Relaxed structures: P-4m2 Si3Ge(110) [diamond structure (100)] on P63/mmc InGaO3(0001)

3 cells of Si3Ge(110) on 10 of InGaO3(0001), with [001] along [01-10]; the film is strained by +4.7% and +1.2% in the plane and −2.5% along its normal. The learned potential PET-MAD placed the film on the substrate, for up to three pairs of terminations. DFT then relaxed up to 6 Å on each side of the interface, with the rest of the substrate held and the rest of the film rigid, and the same atoms of each slab alone.

The interface (Ga30Ge27H12In30O90Si81), relaxed in r2SCAN+rVV10:
270
Lattice="-4.9823 -2.8765 0 8.3038 -14.3826 0 0 0 57.6" pbc="T T F"
O 4.586 -14.615 6.973
O 2.925 -11.739 6.973
O 1.264 -8.862 6.973
O -0.396 -5.986 6.973
O -2.057 -3.109 6.973
Ga 3.694 -13.212 7.674
Ga 2.033 -10.335 7.674
Ga 0.373 -7.459 7.674
Ga -1.288 -4.582 7.674
Ga -2.949 -1.706 7.674
O 3.365 -13.398 9.455
O 6.601 -13.447 9.538
O 4.94 -10.571 9.538
O 1.704 -10.522 9.455
O 3.28 -7.694 9.538
O 0.043 -7.645 9.455
O -1.617 -4.769 9.455
O 1.619 -4.818 9.538
O -3.278 -1.892 9.455
O -0.042 -1.941 9.538
In 6.601 -11.53 10.493
In 4.94 -8.653 10.493
In 3.279 -5.777 10.493
In 1.618 -2.9 10.493
In -0.042 -0.024 10.493
In 5.013 -14.364 10.65
In 3.352 -11.488 10.65
In 1.691 -8.611 10.65
In 0.03 -5.734 10.65
In -1.63 -2.858 10.65
O 3.332 -15.334 11.58
O 1.671 -12.458 11.58
O 0.01 -9.581 11.58
O -1.651 -6.705 11.58
O -3.311 -3.828 11.58
O 6.632 -15.346 11.657
O 4.971 -12.469 11.657
O 3.31 -9.593 11.657
O 1.65 -6.716 11.657
O -0.011 -3.84 11.657
Ga 3.322 -15.341 13.574
O 4.982 -14.383 13.574
Ga 1.661 -12.465 13.574
Ga 4.982 -12.465 13.574
O 3.322 -11.506 13.574
O 6.643 -11.506 13.574
Ga 0 -9.588 13.574
Ga 3.322 -9.588 13.574
O 1.661 -8.63 13.574
O 4.982 -8.63 13.574
Ga -1.661 -6.712 13.574
Ga 1.661 -6.712 13.574
O 0 -5.753 13.574
O 3.321 -5.753 13.574
Ga -3.321 -3.835 13.574
Ga 0 -3.835 13.574
O -1.661 -2.876 13.574
O 1.661 -2.876 13.574
Ga -1.661 -0.959 13.574
O 0 0 13.574
O 3.322 -15.341 15.529
O 1.661 -12.465 15.529
O 4.982 -12.465 15.529
O 0 -9.588 15.529
O 3.322 -9.588 15.529
O -1.661 -6.712 15.529
O 1.661 -6.712 15.529
O -3.321 -3.835 15.529
O 0 -3.835 15.529
O -1.661 -0.959 15.529
In 4.982 -14.383 16.581
In 3.322 -11.506 16.581
In 6.643 -11.506 16.581
In 1.661 -8.63 16.581
In 4.982 -8.63 16.581
In 0 -5.753 16.581
In 3.321 -5.753 16.581
In -1.661 -2.876 16.581
In 1.661 -2.876 16.581
In 0 0 16.581
O 3.322 -13.424 17.633
O 6.643 -13.424 17.633
O 1.661 -10.547 17.633
O 4.982 -10.547 17.633
O 0 -7.671 17.633
O 3.322 -7.671 17.633
O -1.661 -4.794 17.633
O 1.661 -4.794 17.633
O -3.321 -1.918 17.633
O 0 -1.918 17.633
O 4.982 -14.383 19.588
Ga 3.322 -13.424 19.588
Ga 6.643 -13.424 19.588
O 3.322 -11.506 19.588
O 6.643 -11.506 19.588
Ga 1.661 -10.547 19.588
Ga 4.982 -10.547 19.588
O 1.661 -8.63 19.588
O 4.982 -8.63 19.588
Ga 0 -7.671 19.588
Ga 3.322 -7.671 19.588
O 0 -5.753 19.588
O 3.321 -5.753 19.588
Ga -1.661 -4.794 19.588
Ga 1.661 -4.794 19.588
O -1.661 -2.876 19.588
O 1.661 -2.876 19.588
Ga -3.321 -1.918 19.588
Ga 0 -1.918 19.588
O 0 0 19.588
O 6.702 -13.498 21.513
O 3.253 -13.41 21.47
O 1.702 -10.555 21.541
O 4.956 -10.47 21.534
O -0.089 -7.675 21.487
O 3.38 -7.727 21.506
O 1.597 -4.691 21.577
O -3.283 -1.97 21.591
O -1.642 -4.752 21.656
O -0.023 -1.938 21.734
In 4.951 -14.319 22.425
In 1.645 -8.604 22.441
In 6.59 -11.521 22.512
In 3.269 -5.804 22.519
In 0.025 -11.508 22.629
In 3.358 -11.511 22.561
In 0.026 -5.801 22.606
In 8.29 -14.368 22.715
In -3.286 -5.745 22.708
In -1.694 -2.855 22.767
O 3.321 -15.251 23.466
O 4.98 -12.465 23.497
O 0.023 -9.567 23.529
O 1.658 -6.777 23.474
O 1.756 -12.488 23.596
O -1.59 -6.782 23.673
O 3.233 -9.544 23.773
O 6.423 -15.194 23.88
O -3.316 -3.846 23.859
O -0.093 -3.849 24.058
Ga 3.69 -14.926 25.301
Ga 0.721 -9.624 25.314
O 8.009 -14.086 25.405
O 4.968 -8.883 25.394
Si 6.334 -14.506 25.53
Ga 1.696 -12.508 25.477
Si 3.276 -9.241 25.503
Ga -1.494 -7.348 25.503
O 1.76 -4.954 25.522
O 1.819 -14.344 25.737
Si 0.352 -4.211 25.676
Ga -3.671 -3.557 25.779
O -0.959 -9.107 26.009
Si 6.323 -12.552 26.944
Ge 2.743 -11.047 27.017
Si 3.409 -7.436 27.009
Ge -0.411 -5.996 27.061
Ge -2.696 -1.763 27.071
Si 0.786 -2.501 27.16
Si 3.417 -15.617 28.276
Si 0.542 -10.723 28.297
Si 1.546 -6.787 28.31
Si 4.575 -11.752 28.366
Si -2.301 -5.888 28.467
Si -0.987 -2.127 28.602
Ge 3.927 -13.672 29.681
Si 5.085 -9.785 29.674
Ge 1.096 -8.788 29.662
Si 2.222 -4.98 29.728
Si 7.838 -14.537 29.778
Ge -1.645 -4.045 29.861
Si 3.112 -9.262 31.006
Si 5.88 -14.063 31.068
Si 1.981 -13.158 31.057
Si -0.828 -8.353 31.063
Si 0.348 -4.491 31.108
Si -3.589 -3.545 31.138
Ge 5.306 -16.005 32.404
Si 6.412 -12.168 32.428
Ge 2.538 -11.211 32.404
Si 3.645 -7.374 32.428
Ge -0.23 -6.416 32.404
Si 0.877 -2.58 32.428
Si 3.345 -15.555 33.748
Si 4.497 -11.658 33.75
Si 0.577 -10.761 33.748
Si 1.729 -6.864 33.75
Si -2.191 -5.966 33.748
Si -1.038 -2.07 33.75
Si 7.797 -14.565 35.095
Ge 3.922 -13.608 35.07
Si 5.029 -9.771 35.095
Ge 1.154 -8.814 35.07
Si 2.261 -4.977 35.095
Ge -1.614 -4.019 35.07
Si 5.881 -14.055 36.416
Si 1.961 -13.158 36.415
Si 3.113 -9.261 36.416
Si -0.807 -8.363 36.415
Si 0.345 -4.467 36.416
Si -3.575 -3.569 36.415
Ge 5.306 -16.005 37.737
Ge 2.538 -11.211 37.737
Ge -0.23 -6.416 37.737
Si 6.412 -12.168 37.761
Si 3.645 -7.374 37.761
Si 0.877 -2.58 37.761
Si 3.345 -15.555 39.081
Si 4.497 -11.658 39.083
Si 0.577 -10.761 39.081
Si 1.729 -6.864 39.083
Si -2.191 -5.966 39.081
Si -1.038 -2.07 39.083
Si 7.797 -14.565 40.428
Ge 3.922 -13.608 40.403
Si 5.029 -9.771 40.428
Ge 1.154 -8.814 40.403
Si 2.261 -4.977 40.428
Ge -1.614 -4.019 40.403
Si 5.881 -14.055 41.749
Si 1.961 -13.158 41.748
Si 3.113 -9.261 41.749
Si -0.807 -8.363 41.748
Si 0.345 -4.467 41.749
Si -3.575 -3.569 41.748
Ge 5.306 -16.005 43.07
Si 6.412 -12.168 43.094
Ge 2.538 -11.211 43.07
Si 3.645 -7.374 43.094
Ge -0.23 -6.416 43.07
Si 0.877 -2.58 43.094
Si 3.345 -15.535 44.422
Si 4.501 -11.668 44.411
Si 0.577 -10.741 44.422
Si 1.733 -6.874 44.411
Si -2.191 -5.947 44.422
Si -1.035 -2.08 44.411
Si 7.795 -14.567 45.748
Si 5.027 -9.773 45.748
Si 2.259 -4.979 45.748
Ge 3.931 -13.594 45.757
Ge 1.163 -8.799 45.757
Ge -1.605 -4.005 45.757
Si 5.894 -14.077 47.102
Si 1.96 -13.116 47.08
Si 3.126 -9.283 47.102
Si -0.808 -8.322 47.08
Si 0.358 -4.489 47.102
Si -3.576 -3.528 47.08
Ge 5.214 -15.977 48.423
Si 6.493 -12.168 48.38
Ge 2.446 -11.183 48.423
Si 3.725 -7.374 48.38
Ge -0.322 -6.389 48.423
Si 0.957 -2.58 48.38
H 5.372 -11.843 49.303
H 2.604 -7.048 49.303
H -0.163 -2.254 49.303
H 3.55 -11.56 49.411
H 0.782 -6.766 49.411
H -1.986 -1.972 49.411
Si 3.333 -15.48 49.751
Si 0.565 -10.686 49.751
Si -2.203 -5.891 49.751
H 3.063 -16.649 50.634
H 3.611 -14.295 50.609
H 0.295 -11.855 50.634
H 0.844 -9.501 50.609
H -2.473 -7.061 50.634
H -1.924 -4.707 50.609

The strained slab of P-4m2 Si3Ge(110) [diamond structure (100)] alone (Ge27H12Si81), relaxed in r2SCAN+rVV10:
120
Lattice="-4.9823 -2.8765 0 8.3038 -14.3826 0 0 0 38.4" pbc="T T F"
Si 4.809 -13.655 6.901
Si -0.708 -4.071 6.867
Si 4.127 -9.507 6.978
Ge 5.426 -15.509 8.21
Ge 2.602 -10.751 8.237
Ge -0.114 -5.878 8.237
Si 3.475 -7.776 8.313
Si 6.245 -12.678 8.373
Si 0.693 -3.079 8.371
Si 3.35 -15.596 9.551
Si 4.459 -11.651 9.572
Si 0.53 -10.704 9.554
Si 1.686 -6.841 9.589
Si -2.202 -5.995 9.556
Si -1.068 -2.021 9.589
Ge 3.82 -13.6 10.91
Si 5.041 -9.752 10.93
Ge 1.06 -8.768 10.937
Ge -1.725 -3.988 10.899
Si 7.815 -14.563 10.976
Si 2.287 -4.984 10.962
Si 5.83 -14.052 12.246
Si 3.078 -9.251 12.24
Si 0.295 -4.463 12.229
Si 1.916 -13.139 12.312
Si -0.842 -8.347 12.34
Si -3.608 -3.553 12.334
Ge 5.265 -15.993 13.614
Si 6.371 -12.156 13.638
Ge 2.497 -11.199 13.614
Si 3.604 -7.362 13.638
Ge -0.271 -6.405 13.614
Si 0.836 -2.568 13.638
Si 3.304 -15.543 14.958
Si 4.456 -11.646 14.96
Si 0.536 -10.749 14.958
Si 1.688 -6.852 14.96
Si -2.232 -5.954 14.958
Si -1.08 -2.058 14.96
Si 7.755 -14.553 16.305
Ge 3.881 -13.596 16.28
Si 4.987 -9.759 16.305
Ge 1.113 -8.802 16.28
Si 2.22 -4.965 16.305
Ge -1.655 -4.007 16.28
Si 5.84 -14.043 17.626
Si 1.92 -13.146 17.625
Si 3.072 -9.249 17.626
Si -0.848 -8.352 17.625
Si 0.304 -4.455 17.626
Si -3.616 -3.557 17.625
Ge 5.265 -15.993 18.947
Ge 2.497 -11.199 18.947
Ge -0.271 -6.405 18.947
Si 6.371 -12.156 18.971
Si 3.604 -7.362 18.971
Si 0.836 -2.568 18.971
Si 3.304 -15.543 20.291
Si 4.456 -11.646 20.293
Si 0.536 -10.749 20.291
Si 1.688 -6.852 20.293
Si -2.232 -5.954 20.291
Si -1.08 -2.058 20.293
Si 7.755 -14.553 21.638
Ge 3.881 -13.596 21.613
Si 4.987 -9.759 21.638
Ge 1.113 -8.802 21.613
Si 2.22 -4.965 21.638
Ge -1.655 -4.007 21.613
Si 5.84 -14.043 22.959
Si 1.92 -13.146 22.958
Si 3.072 -9.249 22.959
Si -0.848 -8.352 22.958
Si 0.304 -4.455 22.959
Si -3.616 -3.557 22.958
Ge 5.265 -15.993 24.28
Si 6.371 -12.156 24.304
Ge 2.497 -11.199 24.28
Si 3.604 -7.362 24.304
Ge -0.271 -6.405 24.28
Si 0.836 -2.568 24.304
Si 3.304 -15.523 25.632
Si 4.46 -11.656 25.621
Si 0.536 -10.729 25.632
Si 1.692 -6.862 25.621
Si -2.232 -5.935 25.632
Si -1.076 -2.068 25.621
Si 7.753 -14.555 26.958
Ge 3.89 -13.582 26.967
Si 4.986 -9.761 26.958
Ge 1.122 -8.787 26.967
Si 2.218 -4.967 26.958
Ge -1.646 -3.993 26.967
Si 5.853 -14.065 28.312
Si 1.919 -13.104 28.29
Si 3.085 -9.271 28.312
Si -0.849 -8.31 28.29
Si 0.317 -4.477 28.312
Si -3.617 -3.516 28.29
Ge 5.173 -15.965 29.633
Si 6.452 -12.157 29.59
Ge 2.405 -11.171 29.633
Si 3.684 -7.362 29.59
Ge -0.363 -6.377 29.633
Si 0.916 -2.568 29.59
H 5.331 -11.831 30.513
H 2.563 -7.036 30.513
H -0.205 -2.242 30.513
H 3.509 -11.549 30.621
H 0.741 -6.754 30.621
H -2.027 -1.96 30.621
Si 3.292 -15.468 30.96
Si 0.524 -10.674 30.96
Si -2.244 -5.88 30.96
H 3.022 -16.637 31.844
H 3.57 -14.284 31.819
H 0.254 -11.843 31.844
H 0.802 -9.489 31.819
H -2.514 -7.049 31.844
H -1.965 -4.695 31.819
